Relaxed crystal structures

CsCuTe4 (P212121), relaxed in r2SCAN+rVV10:
{"group": "P2_12_12_1", "cell": {"a": 5.373, "b": 9.37, "c": 17.869}, "sites": [["Cs", "4a", 0.4015, 0.877, 0.143], ["Cu", "4a", 0.6374, 0.3707, 0.0497], ["Te", "4a", 0.9344, 0.1604, 0.0769], ["Te", "4a", 0.3246, 0.3018, 0.1531], ["Te", "4a", 0.051, 0.536, 0.2069], ["Te", "4a", 0.852, 0.6086, 0.0713]]}

TlCuTe4 (P212121), relaxed in r2SCAN+rVV10:
{"group": "P2_12_12_1", "cell": {"a": 5.994, "b": 9.082, "c": 13.585}, "sites": [["Tl", "4a", 0.3069, 0.9761, 0.1564], ["Cu", "4a", 0.477, 0.3598, 0.0737], ["Te", "4a", 0.8007, 0.1787, 0.0991], ["Te", "4a", 0.1243, 0.3561, 0.1913], ["Te", "4a", 0.0598, 0.606, 0.0677], ["Te", "4a", 0.5932, 0.6305, 0.1074]]}

CuCoTe4 (P21/c), relaxed in r2SCAN+rVV10:
{"group": "P2_1/c", "cell": {"a": 6.503, "b": 6.406, "c": 6.405, "beta": 88.53}, "sites": [["Co", "2a", 0, 0, 0], ["Cu", "2d", 0.5, 0, 0.5], ["Te", "4e", 0.3616, 0.3814, 0.3783], ["Te", "4e", 0.1159, 0.6394, 0.86]]}

RbCuTe4 (P212121), relaxed in r2SCAN+rVV10:
{"group": "P2_12_12_1", "cell": {"a": 6.02, "b": 9.371, "c": 13.993}, "sites": [["Rb", "4a", 0.314, 0.957, 0.1641], ["Cu", "4a", 0.5123, 0.3613, 0.0697], ["Te", "4a", 0.8338, 0.1856, 0.0968], ["Te", "4a", 0.1592, 0.3581, 0.1827], ["Te", "4a", 0.0951, 0.5999, 0.0631], ["Te", "4a", 0.6314, 0.6247, 0.0977]]}

CsCuTe4 (P21/c), relaxed in r2SCAN+rVV10:
{"group": "P2_1/c", "cell": {"a": 9.527, "b": 6.039, "c": 15.166, "beta": 102.93}, "sites": [["Cs", "4e", 0.2386, 0.3175, 0.0786], ["Cu", "4e", 0.8628, 0.5341, 0.1864], ["Te", "4e", 0.0239, 0.8546, 0.1579], ["Te", "4e", 0.822, 0.179, 0.0824], ["Te", "4e", 0.6257, 0.1094, 0.1966], ["Te", "4e", 0.5937, 0.6538, 0.1551]]}

CsCuTe4 (Pnnm), relaxed in r2SCAN+rVV10:
{"group": "Pnnm", "cell": {"a": 11.012, "b": 13.496, "c": 5.834}, "sites": [["Cs", "4g", 0.1392, 0.35, 0], ["Cu", "4e", 0, 0, 0.2538], ["Te", "4g", 0.1836, 0.9503, 0], ["Te", "4g", 0.1994, 0.6605, 0], ["Te", "4g", 0.3398, 0.1121, 0], ["Te", "4g", 0.4501, 0.6553, 0]]}
